Relaxed structures from a DFT study of an adlayer of OH on Al/Ir-terminated IrAl(110)

They can include metastable forms and reference structures, such as a clean host or a free molecule. Learned potentials proposed many of the starting structures, and made any amorphous part.

A slab (Al32HIr32O), relaxed in rev-vdW-DF2 with the first 32 atoms held:
66
Lattice="10.4141 0 0 -3.4714 9.8185 0 0 0 22.5" pbc="T T F"
Ir 0.868 1.227 6
Al 3.471 1.227 6
Ir 6.075 1.227 6
Al 8.678 1.227 6
Al 0 3.682 6
Ir 2.603 3.682 6
Al 5.207 3.682 6
Ir 7.81 3.682 6
Ir -0.868 6.136 6
Al 1.736 6.136 6
Ir 4.339 6.136 6
Al 6.943 6.136 6
Al -1.736 8.591 6
Ir 0.868 8.591 6
Al 3.471 8.591 6
Ir 6.075 8.591 6
Al 0 0 8.126
Ir 2.603 0 8.126
Al 5.207 0 8.126
Ir 7.81 0 8.126
Ir -0.868 2.455 8.126
Al 1.736 2.455 8.126
Ir 4.339 2.455 8.126
Al 6.943 2.455 8.126
Al -1.736 4.909 8.126
Ir 0.868 4.909 8.126
Al 3.471 4.909 8.126
Ir 6.075 4.909 8.126
Ir -2.603 7.364 8.126
Al 0 7.364 8.126
Ir 2.603 7.364 8.126
Al 5.207 7.364 8.126
Ir 0.867 1.229 10.2
Ir 6.085 1.22 10.185
Ir 7.806 3.681 10.198
Ir -0.868 6.137 10.203
Ir 4.337 6.136 10.2
Ir 0.867 8.595 10.198
Ir 6.075 8.591 10.197
Al 3.467 1.228 10.259
Al 8.677 1.222 10.27
Al -0.009 3.677 10.262
Ir 2.589 3.692 10.267
Al 5.205 3.686 10.259
Al 1.737 6.147 10.262
Al 6.942 6.138 10.274
Al -1.737 8.591 10.274
Al 3.476 8.594 10.27
Ir 4.409 2.406 12.241
Ir 0.73 5.006 12.247
Ir 2.599 0.017 12.279
Ir 9.547 2.444 12.264
Ir 6.057 4.907 12.279
Ir 2.614 7.366 12.264
Ir 7.79 7.378 12.279
Ir 4.343 9.815 12.282
Al 10.41 0 12.54
Al 1.738 2.441 12.542
Al 6.961 2.449 12.541
Al 3.485 4.912 12.541
Al 8.622 4.914 12.522
Al -0.023 7.415 12.522
Al 5.205 7.367 12.54
Al 1.747 9.803 12.541
O 2.184 3.979 13.734
H 1.952 4.142 14.67

A slab (Al32HIr32O), relaxed in rev-vdW-DF2 with the first 32 atoms held:
66
Lattice="10.4141 0 0 -3.4714 9.8185 0 0 0 22.5" pbc="T T F"
Ir 0.868 1.227 6
Al 3.471 1.227 6
Ir 6.075 1.227 6
Al 8.678 1.227 6
Al 0 3.682 6
Ir 2.603 3.682 6
Al 5.207 3.682 6
Ir 7.81 3.682 6
Ir -0.868 6.136 6
Al 1.736 6.136 6
Ir 4.339 6.136 6
Al 6.943 6.136 6
Al -1.736 8.591 6
Ir 0.868 8.591 6
Al 3.471 8.591 6
Ir 6.075 8.591 6
Al 0 0 8.126
Ir 2.603 0 8.126
Al 5.207 0 8.126
Ir 7.81 0 8.126
Ir -0.868 2.455 8.126
Al 1.736 2.455 8.126
Ir 4.339 2.455 8.126
Al 6.943 2.455 8.126
Al -1.736 4.909 8.126
Ir 0.868 4.909 8.126
Al 3.471 4.909 8.126
Ir 6.075 4.909 8.126
Ir -2.603 7.364 8.126
Al 0 7.364 8.126
Ir 2.603 7.364 8.126
Al 5.207 7.364 8.126
Ir 0.878 1.22 10.185
Ir 6.075 1.229 10.2
Ir 2.599 3.681 10.198
Ir -0.87 6.136 10.2
Ir 4.339 6.136 10.203
Ir 0.868 8.591 10.197
Ir 6.074 8.595 10.198
Al 3.47 1.222 10.269
Al 8.675 1.228 10.259
Al -0.002 3.685 10.259
Al 5.198 3.677 10.263
Ir 7.796 3.692 10.267
Al 1.735 6.138 10.274
Al 6.944 6.146 10.263
Al -1.731 8.594 10.269
Al 3.47 8.591 10.274
Ir -0.797 2.405 12.241
Ir 5.937 5.006 12.248
Ir 7.807 0.017 12.278
Ir 4.34 2.443 12.264
Ir 0.851 4.907 12.278
Ir -2.592 7.366 12.264
Ir 2.584 7.378 12.279
Ir -0.863 9.815 12.282
Al 5.204 0 12.54
Al 1.754 2.448 12.54
Al 6.945 2.439 12.54
Al -1.721 4.912 12.539
Al 3.415 4.914 12.521
Al -0.001 7.367 12.54
Al 5.184 7.415 12.521
Al -3.459 9.803 12.54
O 7.391 3.978 13.734
H 7.166 4.137 14.672

A slab (Al32HIr32O), relaxed in rev-vdW-DF2 with the first 32 atoms held:
66
Lattice="10.4141 0 0 -3.4714 9.8185 0 0 0 22.5" pbc="T T F"
Ir 0.868 1.227 6
Al 3.471 1.227 6
Ir 6.075 1.227 6
Al 8.678 1.227 6
Al 0 3.682 6
Ir 2.603 3.682 6
Al 5.207 3.682 6
Ir 7.81 3.682 6
Ir -0.868 6.136 6
Al 1.736 6.136 6
Ir 4.339 6.136 6
Al 6.943 6.136 6
Al -1.736 8.591 6
Ir 0.868 8.591 6
Al 3.471 8.591 6
Ir 6.075 8.591 6
Al 0 0 8.126
Ir 2.603 0 8.126
Al 5.207 0 8.126
Ir 7.81 0 8.126
Ir -0.868 2.455 8.126
Al 1.736 2.455 8.126
Ir 4.339 2.455 8.126
Al 6.943 2.455 8.126
Al -1.736 4.909 8.126
Ir 0.868 4.909 8.126
Al 3.471 4.909 8.126
Ir 6.075 4.909 8.126
Ir -2.603 7.364 8.126
Al 0 7.364 8.126
Ir 2.603 7.364 8.126
Al 5.207 7.364 8.126
Ir 0.865 1.233 10.193
Ir 6.064 1.226 10.191
Ir 2.6 3.683 10.203
Ir 7.798 3.703 10.229
Ir -0.876 6.134 10.209
Ir 4.35 6.119 10.211
Ir 0.866 8.592 10.195
Ir 6.066 8.599 10.189
Al 3.465 1.229 10.264
Al 8.675 1.232 10.256
Al -0.005 3.687 10.284
Al 5.202 3.689 10.303
Al 1.733 6.137 10.266
Al 6.944 6.142 10.269
Al -1.727 8.612 10.257
Al 3.468 8.585 10.275
Ir -2.606 7.432 12.226
Ir 2.605 0.026 12.281
Ir 7.806 0.009 12.271
Ir 4.311 2.426 12.282
Ir 9.517 2.442 12.266
Ir 0.865 4.933 12.285
Ir 6.014 5.031 12.309
Ir 2.579 7.364 12.274
Al 6.902 2.425 12.395
Al 0.001 0.03 12.536
Al 1.701 2.465 12.53
Al 3.46 4.906 12.52
Al -0.011 7.389 12.522
Al 5.171 7.425 12.505
Al 1.726 9.798 12.537
Al -1.673 4.903 12.664
O 7.488 4.859 14.013
H 7.401 4.085 14.599

A slab (Al32H4Ir32O4), relaxed in rev-vdW-DF2 with the first 32 atoms held:
72
Lattice="10.4141 0 0 -3.4714 9.8185 0 0 0 22.5" pbc="T T F"
Ir 0.868 1.227 6
Al 3.471 1.227 6
Ir 6.075 1.227 6
Al 8.678 1.227 6
Al 0 3.682 6
Ir 2.603 3.682 6
Al 5.207 3.682 6
Ir 7.81 3.682 6
Ir -0.868 6.136 6
Al 1.736 6.136 6
Ir 4.339 6.136 6
Al 6.943 6.136 6
Al -1.736 8.591 6
Ir 0.868 8.591 6
Al 3.471 8.591 6
Ir 6.075 8.591 6
Al 0 0 8.126
Ir 2.603 0 8.126
Al 5.207 0 8.126
Ir 7.81 0 8.126
Ir -0.868 2.455 8.126
Al 1.736 2.455 8.126
Ir 4.339 2.455 8.126
Al 6.943 2.455 8.126
Al -1.736 4.909 8.126
Ir 0.868 4.909 8.126
Al 3.471 4.909 8.126
Ir 6.075 4.909 8.126
Ir -2.603 7.364 8.126
Al 0 7.364 8.126
Ir 2.603 7.364 8.126
Al 5.207 7.364 8.126
Al 3.457 1.237 10.239
Ir 6.074 1.228 10.184
Al 8.67 1.233 10.243
Al -0.009 3.688 10.243
Al 5.193 3.692 10.239
Ir 7.809 3.683 10.185
Ir -0.869 6.137 10.184
Al 1.727 6.143 10.243
Al 6.929 6.146 10.239
Al -1.75 8.601 10.239
Ir 0.866 8.592 10.184
Al 3.463 8.597 10.243
Ir 0.842 1.246 10.267
Ir 2.577 3.701 10.267
Ir 4.313 6.155 10.267
Ir 6.048 8.61 10.267
Ir 7.664 0.104 12.225
Ir 4.344 2.451 12.24
Ir 9.399 2.558 12.225
Ir 6.08 4.906 12.24
Ir 0.721 5.013 12.225
Ir -2.598 7.36 12.24
Ir 2.457 7.468 12.225
Ir -0.863 9.815 12.24
Al 5.142 0.046 12.527
Al 6.877 2.501 12.527
Al 8.613 4.955 12.527
Al -0.065 7.41 12.527
Al 1.771 2.429 12.617
Al 3.507 4.884 12.616
Al 5.242 7.338 12.617
Al -3.436 9.793 12.617
O 0.362 1.582 13.781
O 2.098 4.037 13.781
O 3.834 6.492 13.781
O 5.569 8.946 13.781
H 0.075 1.784 14.694
H 1.81 4.238 14.694
H 3.547 6.693 14.694
H 5.281 9.147 14.694

A slab (Al32H4Ir32O4), relaxed in rev-vdW-DF2 with the first 32 atoms held:
72
Lattice="10.4141 0 0 -3.4714 9.8185 0 0 0 22.5" pbc="T T F"
Ir 0.868 1.227 6
Al 3.471 1.227 6
Ir 6.075 1.227 6
Al 8.678 1.227 6
Al 0 3.682 6
Ir 2.603 3.682 6
Al 5.207 3.682 6
Ir 7.81 3.682 6
Ir -0.868 6.136 6
Al 1.736 6.136 6
Ir 4.339 6.136 6
Al 6.943 6.136 6
Al -1.736 8.591 6
Ir 0.868 8.591 6
Al 3.471 8.591 6
Ir 6.075 8.591 6
Al 0 0 8.126
Ir 2.603 0 8.126
Al 5.207 0 8.126
Ir 7.81 0 8.126
Ir -0.868 2.455 8.126
Al 1.736 2.455 8.126
Ir 4.339 2.455 8.126
Al 6.943 2.455 8.126
Al -1.736 4.909 8.126
Ir 0.868 4.909 8.126
Al 3.471 4.909 8.126
Ir 6.075 4.909 8.126
Ir -2.603 7.364 8.126
Al 0 7.364 8.126
Ir 2.603 7.364 8.126
Al 5.207 7.364 8.126
Al 3.456 1.229 10.236
Ir 6.075 1.226 10.189
Al 5.192 3.684 10.236
Ir 7.811 3.68 10.189
Ir -0.867 6.135 10.189
Al 6.928 6.138 10.236
Al -1.751 8.593 10.236
Ir 0.868 8.59 10.189
Ir 0.834 1.248 10.252
Al 8.678 1.26 10.27
Al 0 3.714 10.27
Ir 2.569 3.703 10.252
Al 1.735 6.169 10.27
Ir 4.305 6.158 10.252
Al 3.471 8.624 10.27
Ir 6.041 8.612 10.252
Ir 4.304 2.447 12.237
Ir 6.04 4.901 12.237
Ir 7.776 7.356 12.237
Ir -0.903 9.81 12.237
Ir 7.714 0.182 12.266
Ir 9.45 2.636 12.265
Ir 0.772 5.091 12.265
Ir 2.507 7.546 12.265
Al 5.149 0.077 12.498
Al 6.885 2.532 12.498
Al 8.62 4.986 12.498
Al -0.058 7.441 12.498
Al 1.766 2.372 12.558
Al 3.502 4.828 12.558
Al 5.237 7.281 12.558
Al -3.441 9.736 12.558
O 0.526 2.285 13.932
O 2.263 4.739 13.932
O 3.998 7.194 13.932
O 5.734 9.649 13.932
H 9.187 0.621 14.506
H 0.508 3.075 14.505
H 2.243 5.529 14.507
H 3.98 7.985 14.505

A slab (Al32H4Ir32O4), relaxed in rev-vdW-DF2 with the first 32 atoms held:
72
Lattice="10.4141 0 0 -3.4714 9.8185 0 0 0 22.5" pbc="T T F"
Ir 0.868 1.227 6
Al 3.471 1.227 6
Ir 6.075 1.227 6
Al 8.678 1.227 6
Al 0 3.682 6
Ir 2.603 3.682 6
Al 5.207 3.682 6
Ir 7.81 3.682 6
Ir -0.868 6.136 6
Al 1.736 6.136 6
Ir 4.339 6.136 6
Al 6.943 6.136 6
Al -1.736 8.591 6
Ir 0.868 8.591 6
Al 3.471 8.591 6
Ir 6.075 8.591 6
Al 0 0 8.126
Ir 2.603 0 8.126
Al 5.207 0 8.126
Ir 7.81 0 8.126
Ir -0.868 2.455 8.126
Al 1.736 2.455 8.126
Ir 4.339 2.455 8.126
Al 6.943 2.455 8.126
Al -1.736 4.909 8.126
Ir 0.868 4.909 8.126
Al 3.471 4.909 8.126
Ir 6.075 4.909 8.126
Ir -2.603 7.364 8.126
Al 0 7.364 8.126
Ir 2.603 7.364 8.126
Al 5.207 7.364 8.126
Ir 0.867 1.228 10.184
Al 3.463 1.233 10.243
Al 8.665 1.237 10.24
Al -0.014 3.691 10.239
Ir 2.603 3.683 10.184
Al 5.198 3.688 10.243
Al 1.722 6.146 10.239
Ir 4.338 6.137 10.184
Al 6.934 6.143 10.242
Al -1.744 8.597 10.242
Al 3.457 8.601 10.24
Ir 6.074 8.592 10.184
Ir 6.049 1.246 10.267
Ir 7.784 3.7 10.267
Ir -0.894 6.155 10.267
Ir 0.842 8.61 10.267
Ir 2.458 0.103 12.224
Ir -0.861 2.45 12.24
Ir 4.194 2.558 12.225
Ir 0.875 4.904 12.24
Ir 5.929 5.012 12.224
Ir 2.61 7.359 12.24
Ir 7.665 7.467 12.224
Ir 4.346 9.813 12.24
Al 10.351 0.045 12.528
Al 1.672 2.499 12.528
Al 3.408 4.954 12.528
Al 5.143 7.408 12.528
Al 6.98 2.428 12.615
Al -1.698 4.883 12.615
Al 0.037 7.337 12.615
Al 1.773 9.792 12.615
O 5.574 1.582 13.78
O 7.309 4.037 13.78
O -1.37 6.491 13.781
O 0.366 8.946 13.78
H 5.289 1.783 14.693
H 7.022 4.241 14.693
H -1.655 6.693 14.694
H 0.078 9.148 14.693

A slab (Al32H4Ir32O4), relaxed in rev-vdW-DF2 with the first 32 atoms held:
72
Lattice="10.4141 0 0 -3.4714 9.8185 0 0 0 22.5" pbc="T T F"
Ir 0.868 1.227 6
Al 3.471 1.227 6
Ir 6.075 1.227 6
Al 8.678 1.227 6
Al 0 3.682 6
Ir 2.603 3.682 6
Al 5.207 3.682 6
Ir 7.81 3.682 6
Ir -0.868 6.136 6
Al 1.736 6.136 6
Ir 4.339 6.136 6
Al 6.943 6.136 6
Al -1.736 8.591 6
Ir 0.868 8.591 6
Al 3.471 8.591 6
Ir 6.075 8.591 6
Al 0 0 8.126
Ir 2.603 0 8.126
Al 5.207 0 8.126
Ir 7.81 0 8.126
Ir -0.868 2.455 8.126
Al 1.736 2.455 8.126
Ir 4.339 2.455 8.126
Al 6.943 2.455 8.126
Al -1.736 4.909 8.126
Ir 0.868 4.909 8.126
Al 3.471 4.909 8.126
Ir 6.075 4.909 8.126
Ir -2.603 7.364 8.126
Al 0 7.364 8.126
Ir 2.603 7.364 8.126
Al 5.207 7.364 8.126
Ir 0.871 1.213 10.186
Al 3.466 1.232 10.245
Al 8.664 1.231 10.237
Al -0.018 3.672 10.237
Ir 2.592 3.689 10.199
Al 5.201 3.685 10.245
Ir 4.353 6.139 10.187
Al 6.952 6.143 10.235
Al 1.739 6.157 10.237
Al -1.739 8.581 10.235
Al 3.462 8.604 10.237
Ir 6.069 8.595 10.174
Ir 6.053 1.243 10.273
Ir 7.788 3.693 10.263
Ir -0.858 6.13 10.262
Ir 0.849 8.609 10.263
Ir 2.469 0.078 12.229
Ir 9.552 2.432 12.231
Ir 4.2 2.553 12.228
Ir 0.959 4.845 12.223
Ir 5.958 5.009 12.229
Ir 2.625 7.367 12.231
Ir 7.773 7.39 12.221
Ir 4.364 9.801 12.247
Al 10.367 0.001 12.531
Al 1.681 2.452 12.521
Al 3.456 4.963 12.521
Al 5.19 7.407 12.531
Al 6.99 2.415 12.633
Al 8.675 4.904 12.603
Al 0.003 7.37 12.603
Al 1.788 9.788 12.633
O 5.574 1.583 13.782
O 7.339 4.013 13.8
O -0.489 5.872 13.825
O 0.396 8.934 13.8
H 5.3 1.779 14.7
H 7.033 4.278 14.692
H -0.114 5.611 14.693
H 0.043 9.141 14.69

A slab (Al32H6Ir32O6), relaxed in rev-vdW-DF2 with the first 32 atoms held:
76
Lattice="10.4141 0 0 -3.4714 9.8185 0 0 0 22.5" pbc="T T F"
Ir 0.868 1.227 6
Al 3.471 1.227 6
Ir 6.075 1.227 6
Al 8.678 1.227 6
Al 0 3.682 6
Ir 2.603 3.682 6
Al 5.207 3.682 6
Ir 7.81 3.682 6
Ir -0.868 6.136 6
Al 1.736 6.136 6
Ir 4.339 6.136 6
Al 6.943 6.136 6
Al -1.736 8.591 6
Ir 0.868 8.591 6
Al 3.471 8.591 6
Ir 6.075 8.591 6
Al 0 0 8.126
Ir 2.603 0 8.126
Al 5.207 0 8.126
Ir 7.81 0 8.126
Ir -0.868 2.455 8.126
Al 1.736 2.455 8.126
Ir 4.339 2.455 8.126
Al 6.943 2.455 8.126
Al -1.736 4.909 8.126
Ir 0.868 4.909 8.126
Al 3.471 4.909 8.126
Ir 6.075 4.909 8.126
Ir -2.603 7.364 8.126
Al 0 7.364 8.126
Ir 2.603 7.364 8.126
Al 5.207 7.364 8.126
Ir 0.89 1.219 10.229
Al 3.469 1.193 10.244
Ir 6.085 1.219 10.239
Al 8.694 1.235 10.224
Al 0.01 3.688 10.229
Ir 2.623 3.672 10.232
Ir 7.81 3.681 10.195
Ir -0.867 6.138 10.194
Al 1.745 6.136 10.232
Ir 4.37 6.114 10.237
Ir 0.881 8.587 10.236
Al 3.483 8.592 10.222
Ir 6.11 8.571 10.233
Al 5.206 3.647 10.26
Al 6.942 6.103 10.275
Al -1.736 8.557 10.253
Ir 4.398 2.269 12.227
Ir -0.818 2.458 12.227
Ir 0.91 4.918 12.233
Ir 2.782 7.29 12.203
Ir -0.789 9.651 12.225
Ir 4.518 9.731 12.194
Ir 6.181 4.699 12.275
Ir -2.477 7.179 12.272
Al 1.717 2.527 12.549
Al -1.663 4.822 12.501
Al 0.048 0.068 12.562
Al 7.012 2.347 12.554
Al 3.49 4.918 12.567
Al 0.101 7.305 12.559
Al 5.294 7.364 12.579
Al 1.805 9.763 12.71
O 6.671 0.861 13.861
O 1.499 8.256 13.884
O 1.222 0.152 13.991
O 2.916 2.594 13.956
O 4.693 5 13.985
O 6.468 7.477 14.018
H 2.905 1.767 14.477
H 4.714 4.167 14.495
H 6.518 6.639 14.517
H -2.232 9.134 14.495
H 7.151 0.65 14.686
H 1.937 7.979 14.713

A slab (Al32H6Ir32O6), relaxed in rev-vdW-DF2 with the first 32 atoms held:
76
Lattice="10.4141 0 0 -3.4714 9.8185 0 0 0 22.5" pbc="T T F"
Ir 0.868 1.227 6
Al 3.471 1.227 6
Ir 6.075 1.227 6
Al 8.678 1.227 6
Al 0 3.682 6
Ir 2.603 3.682 6
Al 5.207 3.682 6
Ir 7.81 3.682 6
Ir -0.868 6.136 6
Al 1.736 6.136 6
Ir 4.339 6.136 6
Al 6.943 6.136 6
Al -1.736 8.591 6
Ir 0.868 8.591 6
Al 3.471 8.591 6
Ir 6.075 8.591 6
Al 0 0 8.126
Ir 2.603 0 8.126
Al 5.207 0 8.126
Ir 7.81 0 8.126
Ir -0.868 2.455 8.126
Al 1.736 2.455 8.126
Ir 4.339 2.455 8.126
Al 6.943 2.455 8.126
Al -1.736 4.909 8.126
Ir 0.868 4.909 8.126
Al 3.471 4.909 8.126
Ir 6.075 4.909 8.126
Ir -2.603 7.364 8.126
Al 0 7.364 8.126
Ir 2.603 7.364 8.126
Al 5.207 7.364 8.126
Ir 0.863 1.227 10.196
Ir 6.053 1.239 10.233
Al 8.684 1.248 10.228
Al 0.001 3.708 10.214
Ir 2.601 3.68 10.186
Al 5.176 3.661 10.246
Ir 7.784 3.708 10.227
Ir 4.333 6.148 10.216
Ir -0.888 6.159 10.247
Ir 6.063 8.603 10.227
Al 3.441 1.207 10.266
Al 6.916 6.125 10.26
Al 1.734 6.161 10.26
Al -1.768 8.582 10.261
Ir 0.848 8.597 10.252
Al 3.471 8.611 10.251
Ir 7.724 0.177 12.226
Ir -0.877 2.557 12.202
Ir 0.847 4.938 12.242
Ir 5.86 4.91 12.233
Ir 7.602 7.398 12.241
Ir 2.38 0.029 12.268
Ir 4.127 2.483 12.26
Ir 2.539 7.521 12.268
Al 3.356 4.923 12.428
Al 1.628 2.474 12.492
Al 6.988 2.534 12.537
Al 10.317 0.027 12.634
Al 5.214 0.078 12.566
Al -1.68 4.949 12.561
Al 5.151 7.335 12.561
Al 0.06 7.374 12.571
O 4.905 1.226 13.994
O 6.674 3.665 13.967
O -2.016 6.113 13.957
O 3.994 7.218 13.988
O -0.308 8.548 13.958
O 5.646 9.677 14.054
H 4.112 0.98 14.509
H 5.898 3.405 14.501
H 7.628 5.861 14.502
H 3.95 8.031 14.529
H -1.086 8.28 14.485
H 8.978 0.683 14.558

A slab (Al32H6Ir32O6), relaxed in rev-vdW-DF2 with the first 32 atoms held:
76
Lattice="10.4141 0 0 -3.4714 9.8185 0 0 0 22.5" pbc="T T F"
Ir 0.868 1.227 6
Al 3.471 1.227 6
Ir 6.075 1.227 6
Al 8.678 1.227 6
Al 0 3.682 6
Ir 2.603 3.682 6
Al 5.207 3.682 6
Ir 7.81 3.682 6
Ir -0.868 6.136 6
Al 1.736 6.136 6
Ir 4.339 6.136 6
Al 6.943 6.136 6
Al -1.736 8.591 6
Ir 0.868 8.591 6
Al 3.471 8.591 6
Ir 6.075 8.591 6
Al 0 0 8.126
Ir 2.603 0 8.126
Al 5.207 0 8.126
Ir 7.81 0 8.126
Ir -0.868 2.455 8.126
Al 1.736 2.455 8.126
Ir 4.339 2.455 8.126
Al 6.943 2.455 8.126
Al -1.736 4.909 8.126
Ir 0.868 4.909 8.126
Al 3.471 4.909 8.126
Ir 6.075 4.909 8.126
Ir -2.603 7.364 8.126
Al 0 7.364 8.126
Ir 2.603 7.364 8.126
Al 5.207 7.364 8.126
Ir 0.86 1.23 10.188
Al 3.461 1.223 10.24
Ir 6.055 1.233 10.243
Al 8.678 1.244 10.229
Al -0.008 3.707 10.213
Ir 2.598 3.684 10.182
Al 5.197 3.677 10.218
Ir 7.786 3.702 10.245
Al 6.936 6.142 10.233
Ir 4.325 6.152 10.209
Al -1.749 8.598 10.235
Ir 6.055 8.603 10.217
Ir -0.89 6.157 10.267
Al 1.721 6.16 10.264
Ir 0.849 8.594 10.269
Al 3.463 8.607 10.255
Ir 2.421 0.106 12.226
Ir 7.722 0.15 12.227
Ir -0.868 2.522 12.201
Ir 4.179 2.553 12.215
Ir 0.844 4.906 12.243
Ir 5.904 4.987 12.188
Ir 7.637 7.481 12.204
Ir 2.536 7.494 12.274
Al 3.365 4.95 12.437
Al 1.646 2.498 12.519
Al 6.896 2.504 12.603
Al 8.66 4.922 12.619
Al 5.166 7.371 12.592
Al 5.135 0.046 12.67
Al 10.331 0.059 12.69
Al -0.003 7.348 12.659
O 7.275 4.024 13.812
O -1.41 6.482 13.806
O 0.242 8.935 13.848
O 5.445 1.578 13.875
O 4.022 7.232 14.034
O 5.671 9.688 14.123
H 3.982 8.071 14.534
H 8.979 0.728 14.559
H 4.981 1.817 14.702
H 6.905 4.247 14.689
H -1.733 6.685 14.706
H -0.168 9.148 14.71

A slab (Al32H6Ir32O6), relaxed in rev-vdW-DF2 with the first 32 atoms held:
76
Lattice="10.4141 0 0 -3.4714 9.8185 0 0 0 22.5" pbc="T T F"
Ir 0.868 1.227 6
Al 3.471 1.227 6
Ir 6.075 1.227 6
Al 8.678 1.227 6
Al 0 3.682 6
Ir 2.603 3.682 6
Al 5.207 3.682 6
Ir 7.81 3.682 6
Ir -0.868 6.136 6
Al 1.736 6.136 6
Ir 4.339 6.136 6
Al 6.943 6.136 6
Al -1.736 8.591 6
Ir 0.868 8.591 6
Al 3.471 8.591 6
Ir 6.075 8.591 6
Al 0 0 8.126
Ir 2.603 0 8.126
Al 5.207 0 8.126
Ir 7.81 0 8.126
Ir -0.868 2.455 8.126
Al 1.736 2.455 8.126
Ir 4.339 2.455 8.126
Al 6.943 2.455 8.126
Al -1.736 4.909 8.126
Ir 0.868 4.909 8.126
Al 3.471 4.909 8.126
Ir 6.075 4.909 8.126
Ir -2.603 7.364 8.126
Al 0 7.364 8.126
Ir 2.603 7.364 8.126
Al 5.207 7.364 8.126
Ir 0.902 1.21 10.228
Ir 6.09 1.219 10.227
Al 8.697 1.239 10.227
Al 0.025 3.691 10.214
Ir 2.632 3.67 10.247
Ir 7.813 3.677 10.196
Ir -0.868 6.133 10.186
Al -1.744 8.555 10.245
Ir 0.882 8.588 10.216
Ir 6.094 8.574 10.233
Al 3.47 1.197 10.259
Al 5.21 3.648 10.261
Al 1.76 6.141 10.259
Ir 4.352 6.119 10.252
Al 6.934 6.1 10.266
Al 3.491 8.597 10.252
Ir 4.443 2.268 12.24
Ir -0.767 2.479 12.203
Ir 0.904 4.898 12.242
Ir -0.793 9.615 12.233
Ir 4.537 9.794 12.225
Ir 6.179 4.707 12.268
Ir -2.503 7.172 12.258
Ir 2.774 7.353 12.268
Al 0.054 7.258 12.429
Al 0.061 0.068 12.537
Al -1.679 4.813 12.493
Al 7.001 2.37 12.634
Al 1.756 2.519 12.561
Al 3.462 4.967 12.571
Al 5.279 7.395 12.567
Al 1.729 9.755 12.563
O 1.231 0.146 13.967
O 2.965 2.591 13.957
O 4.691 5.011 13.958
O 6.465 7.487 13.993
O 2.003 8.625 13.99
O 7.244 1.182 14.054
H 2.986 1.782 14.503
H 4.698 4.186 14.483
H 6.498 6.658 14.51
H 2.782 8.858 14.531
H -2.227 9.146 14.499
H 8.068 1.326 14.558

A slab (Al32H8Ir32O8), relaxed in rev-vdW-DF2 with the first 32 atoms held:
80
Lattice="10.4141 0 0 -3.4714 9.8185 0 0 0 22.5" pbc="T T F"
Ir 0.868 1.227 6
Al 3.471 1.227 6
Ir 6.075 1.227 6
Al 8.678 1.227 6
Al 0 3.682 6
Ir 2.603 3.682 6
Al 5.207 3.682 6
Ir 7.81 3.682 6
Ir -0.868 6.136 6
Al 1.736 6.136 6
Ir 4.339 6.136 6
Al 6.943 6.136 6
Al -1.736 8.591 6
Ir 0.868 8.591 6
Al 3.471 8.591 6
Ir 6.075 8.591 6
Al 0 0 8.126
Ir 2.603 0 8.126
Al 5.207 0 8.126
Ir 7.81 0 8.126
Ir -0.868 2.455 8.126
Al 1.736 2.455 8.126
Ir 4.339 2.455 8.126
Al 6.943 2.455 8.126
Al -1.736 4.909 8.126
Ir 0.868 4.909 8.126
Al 3.471 4.909 8.126
Ir 6.075 4.909 8.126
Ir -2.603 7.364 8.126
Al 0 7.364 8.126
Ir 2.603 7.364 8.126
Al 5.207 7.364 8.126
Ir 0.853 1.236 10.226
Al 3.441 1.207 10.243
Ir 6.062 1.239 10.226
Al 8.688 1.262 10.243
Al 0.01 3.717 10.243
Ir 2.588 3.69 10.226
Al 5.177 3.662 10.243
Ir 7.798 3.693 10.226
Ir -0.881 6.148 10.226
Ir 4.324 6.145 10.226
Al 6.913 6.116 10.243
Al 1.745 6.171 10.243
Al -1.765 8.571 10.243
Ir 0.855 8.602 10.226
Al 3.481 8.626 10.243
Ir 6.06 8.6 10.226
Ir 2.387 0.009 12.231
Ir 7.729 0.2 12.23
Ir 4.123 2.464 12.231
Ir 9.465 2.655 12.231
Ir 5.859 4.919 12.231
Ir 0.787 5.11 12.231
Ir 7.594 7.373 12.231
Ir 2.522 7.565 12.231
Al 5.215 0.094 12.553
Al 1.65 2.416 12.553
Al 6.951 2.548 12.553
Al 3.385 4.871 12.553
Al -1.728 5.002 12.553
Al 5.121 7.325 12.553
Al 0.008 7.457 12.553
Al 6.857 9.779 12.553
O 4.887 1.211 13.993
O 0.487 2.352 13.993
O 6.623 3.666 13.993
O 2.223 4.808 13.993
O -2.056 6.12 13.993
O 3.959 7.262 13.993
O -0.32 8.574 13.993
O 5.695 9.716 13.992
H 9.144 0.735 14.496
H 4.091 0.954 14.497
H 0.463 3.189 14.496
H 5.826 3.409 14.497
H 2.2 5.646 14.496
H 7.56 5.862 14.495
H 3.937 8.1 14.496
H -1.118 8.317 14.496
